Relaxed structures: F-43m AlSb(100) on P4/nmm BiOF(001)

4 cells of AlSb(100) on 5 of BiOF(001), with [01-1] along [120]; the film is strained by −4.4% and −4.4% in the plane and +4.4% along its normal. The learned potential PET-MAD placed the film on the substrate, for up to three pairs of terminations. DFT then relaxed up to 6 Å on each side of the interface, with the rest of the substrate held and the rest of the film rigid, and the same atoms of each slab alone.

The interface (32 Al, 30 Bi, 30 F, 30 O and 32 Sb atoms), relaxed in r2SCAN+rVV10:
154
Lattice="3.7289 7.4578 0 -7.4578 3.7289 0 0 0 56" pbc="T T F"
F -5.457 3.902 6.989
F -1.728 3.902 6.989
F -5.457 7.631 6.989
F -1.728 7.631 6.989
F 2.001 7.631 6.989
Bi -0.102 1.746 7.813
Bi -3.831 5.475 7.813
Bi -0.102 5.475 7.813
Bi -3.831 9.204 7.813
Bi -0.102 9.204 7.813
O -1.885 1.847 9.122
O -3.744 3.707 9.121
O -0.016 3.707 9.121
O -5.613 5.576 9.122
O -1.885 5.576 9.122
O 1.844 5.576 9.122
O -3.744 7.436 9.121
O -0.016 7.436 9.121
O 3.713 7.435 9.121
O -1.885 9.305 9.122
Bi -5.639 3.669 10.409
Bi -1.91 3.669 10.409
Bi 1.819 3.669 10.409
Bi -1.91 7.398 10.409
Bi 1.819 7.398 10.409
F -3.68 1.938 11.283
F 0.049 1.938 11.283
F -3.68 5.666 11.283
F 0.049 5.666 11.283
F -3.68 9.395 11.283
F -5.593 3.729 13.163
F -1.864 3.729 13.163
F 1.864 3.729 13.163
F -1.864 7.458 13.163
F 1.864 7.458 13.163
Bi -3.729 1.864 14.013
Bi 0 1.864 14.013
Bi -3.729 5.593 14.013
Bi 0 5.593 14.013
Bi -3.729 9.322 14.013
O 0 0 15.31
O -1.864 1.864 15.31
O -3.729 3.729 15.31
O 0 3.729 15.31
O -5.593 5.593 15.31
O -1.864 5.593 15.31
O 1.864 5.593 15.31
O -3.729 7.458 15.31
O 0 7.458 15.31
O -1.864 9.322 15.31
Bi -5.593 3.729 16.607
Bi -1.864 3.729 16.607
Bi 1.864 3.729 16.607
Bi -1.864 7.458 16.607
Bi 1.864 7.458 16.607
F -3.729 1.864 17.457
F 0 1.864 17.457
F -3.729 5.593 17.457
F 0 5.593 17.457
F -3.729 9.322 17.457
F -1.764 3.443 19.321
F 1.784 3.581 19.344
F -1.815 7.702 19.317
F 1.907 7.687 19.332
F -5.598 3.697 19.392
Bi 0.023 5.551 20.143
Bi -0.05 1.819 20.225
Bi -3.715 1.885 20.166
Bi -3.859 5.628 20.233
Bi -3.64 9.333 20.246
O -1.885 5.579 21.297
O -0.015 3.717 21.428
O 1.885 5.635 21.429
O 0.062 7.439 21.353
O -3.746 3.763 21.536
O -3.764 7.46 21.458
O -1.855 1.874 21.61
O -1.86 9.325 21.557
O -5.61 5.567 21.66
O -3.718 11.15 21.68
Bi -1.877 3.82 22.747
Bi 1.799 3.819 22.755
Bi -1.705 7.392 22.773
Bi 1.754 7.452 22.801
Bi -5.554 3.678 22.898
F 0.03 5.613 23.272
F -0.102 8.901 23.478
F -0.174 2.441 23.935
F -3.932 6.1 24.039
F -3.423 8.638 24.104
Al -3.644 7.308 25.369
Al -0.58 2.399 25.723
Sb -3.162 3.004 26.048
Sb -1.294 6.602 26.188
Sb -6.737 3.971 26.293
Sb 1.554 4.417 26.321
Al -0.474 8.559 27.743
Al -2.227 4.713 27.825
Al 2.944 6.222 27.908
Al -6.114 6.046 27.98
Sb -2.46 9.187 29.438
Sb -0.498 3.533 29.478
Sb -4.133 5.389 29.521
Sb 1.201 7.393 29.467
Al -1.478 1.717 31.089
Al -5.207 3.582 31.089
Al 0.387 5.446 31.089
Al -3.342 7.311 31.089
Sb 0.387 0.785 32.698
Sb -3.342 2.649 32.698
Sb 2.251 4.514 32.698
Sb -1.478 6.378 32.698
Al 1.319 2.649 34.307
Al -2.41 4.514 34.307
Al 3.183 6.378 34.307
Al -0.545 8.243 34.307
Sb -0.545 3.582 35.916
Sb -4.274 5.446 35.916
Sb 1.319 7.311 35.916
Sb -2.41 9.175 35.916
Al -1.478 1.717 37.525
Al -5.207 3.582 37.525
Al 0.387 5.446 37.525
Al -3.342 7.311 37.525
Sb 0.387 0.785 39.134
Sb -3.342 2.649 39.134
Sb 2.251 4.514 39.134
Sb -1.478 6.378 39.134
Al 1.319 2.649 40.743
Al -2.41 4.514 40.743
Al 3.183 6.378 40.743
Al -0.545 8.243 40.743
Sb -0.545 3.582 42.352
Sb -4.274 5.446 42.352
Sb 1.319 7.311 42.352
Sb -2.41 9.175 42.352
Al -1.478 1.717 43.961
Al -5.207 3.582 43.961
Al 0.387 5.446 43.961
Al -3.342 7.311 43.961
Sb -3.376 2.667 45.578
Sb -7.035 4.499 45.58
Sb 2.217 4.531 45.578
Sb -1.442 6.364 45.58
Al 1.32 2.654 47.25
Al -2.411 4.515 47.251
Al 3.182 6.379 47.251
Al -0.544 8.247 47.25
Al -5.219 3.582 47.98
Al 0.375 5.446 47.98
Sb -0.692 3.288 48.899
Sb -4.134 5.729 48.903
Sb 1.459 7.593 48.903
Sb -2.556 8.882 48.899

The strained slab of F-43m AlSb(100) alone (32 Al and 32 Sb atoms), relaxed in r2SCAN+rVV10:
64
Lattice="3.7289 7.4578 0 -7.4578 3.7289 0 0 0 35.84" pbc="T T F"
Sb -3.666 2.819 6.53
Sb -6.653 4.313 6.53
Sb 1.927 4.683 6.531
Sb -1.059 6.177 6.531
Al -1.431 1.701 6.87
Al -3.295 7.294 6.863
Al -2.365 4.498 8.229
Al -6.093 6.362 8.229
Al -0.5 8.228 8.229
Al -4.228 10.092 8.229
Sb -0.507 3.552 9.874
Sb -4.221 5.445 9.875
Sb 1.372 7.31 9.874
Sb -2.372 9.146 9.875
Al -1.433 1.703 11.482
Al -5.162 3.567 11.482
Al 0.431 5.432 11.482
Al -3.298 7.296 11.482
Sb -3.298 2.635 13.092
Sb -7.027 4.499 13.092
Sb -1.433 6.364 13.092
Sb -5.162 8.228 13.092
Al -2.365 4.499 14.701
Al -6.094 6.364 14.701
Al -0.501 8.228 14.701
Al -4.23 10.093 14.701
Sb -0.501 3.567 16.31
Sb -4.23 5.432 16.31
Sb 1.364 7.296 16.31
Sb -2.365 9.161 16.31
Al -1.433 1.703 17.919
Al -5.162 3.567 17.919
Al 0.431 5.432 17.919
Al -3.298 7.296 17.919
Sb -3.298 2.635 19.528
Sb -7.027 4.499 19.528
Sb -1.433 6.364 19.528
Sb -5.162 8.228 19.528
Al -2.365 4.499 21.137
Al -6.094 6.364 21.137
Al -0.501 8.228 21.137
Al -4.23 10.093 21.137
Sb -0.501 3.567 22.746
Sb -4.23 5.432 22.746
Sb 1.364 7.296 22.746
Sb -2.365 9.161 22.746
Al -1.433 1.703 24.355
Al -5.162 3.567 24.355
Al 0.431 5.432 24.355
Al -3.298 7.296 24.355
Sb -3.332 2.652 25.971
Sb -6.991 4.485 25.974
Sb -1.398 6.349 25.974
Sb -5.196 8.245 25.971
Al -2.367 4.5 27.645
Al -6.093 6.368 27.644
Al -0.5 8.232 27.644
Al -4.231 10.094 27.645
Al -5.174 3.567 28.374
Al 0.419 5.431 28.374
Sb -0.648 3.274 29.293
Sb -4.09 5.715 29.297
Sb 1.504 7.579 29.297
Sb -2.512 8.867 29.293

The interface (32 Al, 30 Bi, 30 F, 30 O and 32 Sb atoms), relaxed in r2SCAN+rVV10:
154
Lattice="3.7289 7.4578 0 -7.4578 3.7289 0 0 0 60.48" pbc="T T F"
F -5.457 3.902 7.396
F -1.728 3.902 7.396
F -5.457 7.631 7.396
F -1.728 7.631 7.396
F 2.001 7.631 7.396
Bi -0.102 1.746 8.219
Bi -3.831 5.475 8.219
Bi -0.102 5.475 8.219
Bi -3.831 9.204 8.219
Bi -0.102 9.204 8.219
O -1.885 1.847 9.528
O -3.744 3.707 9.527
O -0.016 3.707 9.527
O -5.613 5.576 9.528
O -1.885 5.576 9.528
O 1.844 5.576 9.528
O -3.744 7.436 9.527
O -0.016 7.436 9.527
O 3.713 7.435 9.527
O -1.885 9.305 9.528
Bi -5.639 3.669 10.815
Bi -1.91 3.669 10.815
Bi 1.819 3.669 10.815
Bi -1.91 7.398 10.815
Bi 1.819 7.398 10.815
F -3.68 1.938 11.689
F 0.049 1.938 11.689
F -3.68 5.666 11.689
F 0.049 5.666 11.689
F -3.68 9.395 11.689
F -5.593 3.729 13.569
F -1.864 3.729 13.569
F 1.864 3.729 13.569
F -1.864 7.458 13.569
F 1.864 7.458 13.569
Bi -3.729 1.864 14.419
Bi 0 1.864 14.419
Bi -3.729 5.593 14.419
Bi 0 5.593 14.419
Bi -3.729 9.322 14.419
O 0 0 15.716
O -1.864 1.864 15.716
O -3.729 3.729 15.716
O 0 3.729 15.716
O -5.593 5.593 15.716
O -1.864 5.593 15.716
O 1.864 5.593 15.716
O -3.729 7.458 15.716
O 0 7.458 15.716
O -1.864 9.322 15.716
Bi -5.593 3.729 17.013
Bi -1.864 3.729 17.013
Bi 1.864 3.729 17.013
Bi -1.864 7.458 17.013
Bi 1.864 7.458 17.013
F -3.729 1.864 17.863
F 0 1.864 17.863
F -3.729 5.593 17.863
F 0 5.593 17.863
F -3.729 9.322 17.863
F -5.577 7.424 19.749
F -5.539 3.692 19.758
F -1.875 3.721 19.772
F -1.851 7.35 19.753
F 1.921 7.481 19.761
Bi -3.753 1.916 20.62
Bi -0.04 1.867 20.619
Bi -3.73 5.635 20.594
Bi -0.03 5.6 20.609
Bi -3.754 9.367 20.622
O -0.002 0.018 21.911
O -1.884 1.888 21.941
O -3.737 3.742 21.938
O -0.018 3.74 21.928
O -5.6 5.616 21.866
O -1.871 5.592 21.937
O 1.858 5.601 21.879
O -3.731 7.461 21.884
O -0.015 7.46 21.874
O -1.869 9.329 21.905
Bi -1.876 3.755 23.153
Bi -5.652 3.866 23.215
Bi 1.723 7.424 23.236
Bi -5.571 7.474 23.208
Bi -1.883 7.57 23.213
F 0.268 1.876 24.009
F -3.974 5.573 23.999
F 0.216 5.728 24.009
F -0.003 9.011 24.03
F -3.693 9.111 24.001
Sb 3.586 7.502 26.546
Sb -2.83 6.051 26.673
Al 0.363 1.491 28.572
Al -2.951 4.396 28.598
Al 2.855 6.151 28.576
Al -1.486 7.054 28.612
Sb -1.258 2.966 30.067
Sb 0.686 6.606 30.061
Sb -5.028 4.788 30.157
Sb -3.036 8.504 30.176
Al -0.291 4.791 31.735
Al 1.535 8.532 31.706
Al -4.056 6.653 31.751
Al -2.168 10.381 31.785
Sb 1.552 3.858 33.35
Sb -2.177 5.723 33.35
Sb 3.417 7.587 33.35
Sb -0.312 9.451 33.35
Al 0.62 1.994 34.959
Al -3.109 3.858 34.959
Al 2.484 5.723 34.959
Al -1.244 7.587 34.959
Sb -1.244 2.926 36.568
Sb -4.973 4.79 36.568
Sb 0.62 6.655 36.568
Sb -3.109 8.519 36.568
Al -0.312 4.79 38.177
Al -4.041 6.655 38.177
Al 1.552 8.519 38.177
Al -2.177 10.384 38.177
Sb 1.552 3.858 39.786
Sb -2.177 5.723 39.786
Sb 3.417 7.587 39.786
Sb -0.312 9.451 39.786
Al 0.62 1.994 41.395
Al -3.109 3.858 41.395
Al 2.484 5.723 41.395
Al -1.244 7.587 41.395
Sb -1.244 2.926 43.004
Sb -4.973 4.79 43.004
Sb 0.62 6.655 43.004
Sb -3.109 8.519 43.004
Al -0.312 4.79 44.613
Al -4.041 6.655 44.613
Al 1.552 8.519 44.613
Al -2.177 10.384 44.613
Sb 1.552 3.858 46.222
Sb -2.177 5.723 46.222
Sb 3.417 7.587 46.222
Sb -0.312 9.451 46.222
Al 0.61 1.973 47.832
Al -3.101 3.878 47.825
Al 2.492 5.743 47.825
Al -1.255 7.566 47.832
Sb -1.245 2.94 49.454
Sb -4.963 4.8 49.454
Sb 0.63 6.664 49.454
Sb -3.109 8.534 49.454
Al 0.193 4.552 50.966
Al -4.548 6.923 50.96
Al 1.045 8.788 50.96
Al -1.672 10.145 50.966
Sb 1.517 3.796 53.003
Sb -0.347 9.389 53.003

The strained slab of F-43m AlSb(100) alone (32 Al and 32 Sb atoms), relaxed in r2SCAN+rVV10:
64
Lattice="3.7289 7.4578 0 -7.4578 3.7289 0 0 0 40.32" pbc="T T F"
Sb -2.25 5.755 6.94
Sb 3.343 7.62 6.941
Al 0.36 1.481 8.97
Al -2.858 4.367 8.969
Al 2.735 6.232 8.969
Al -1.506 7.075 8.969
Sb -1.244 2.93 10.492
Sb -4.979 4.781 10.492
Sb 0.613 6.646 10.492
Sb -3.109 8.524 10.492
Al -0.307 4.784 12.124
Al -4.064 6.662 12.115
Al 1.53 8.527 12.115
Al -2.172 10.377 12.124
Sb 1.543 3.857 13.723
Sb -2.186 5.722 13.723
Sb 3.408 7.586 13.723
Sb -0.321 9.451 13.723
Al 0.611 1.993 15.332
Al -3.118 3.857 15.332
Al 2.475 5.722 15.332
Al -1.254 7.586 15.332
Sb -1.254 2.925 16.941
Sb -4.982 4.79 16.941
Sb 0.611 6.654 16.941
Sb -3.118 8.518 16.941
Al -0.321 4.79 18.55
Al -4.05 6.654 18.55
Al 1.543 8.518 18.55
Al -2.186 10.383 18.55
Sb 1.543 3.857 20.159
Sb -2.186 5.722 20.159
Sb 3.408 7.586 20.159
Sb -0.321 9.451 20.159
Al 0.611 1.993 21.768
Al -3.118 3.857 21.768
Al 2.475 5.722 21.768
Al -1.254 7.586 21.768
Sb -1.254 2.925 23.377
Sb -4.982 4.79 23.377
Sb 0.611 6.654 23.377
Sb -3.118 8.518 23.377
Al -0.321 4.79 24.986
Al -4.05 6.654 24.986
Al 1.543 8.518 24.986
Al -2.186 10.383 24.986
Sb 1.543 3.857 26.595
Sb -2.186 5.722 26.595
Sb 3.408 7.586 26.595
Sb -0.321 9.451 26.595
Al 0.601 1.972 28.205
Al -3.111 3.878 28.198
Al 2.483 5.742 28.198
Al -1.264 7.565 28.205
Sb -1.254 2.94 29.827
Sb -4.972 4.799 29.827
Sb 0.621 6.663 29.827
Sb -3.118 8.533 29.827
Al 0.184 4.551 31.339
Al -4.558 6.923 31.333
Al 1.036 8.787 31.333
Al -1.681 10.145 31.339
Sb 1.508 3.795 33.376
Sb -0.356 9.389 33.376
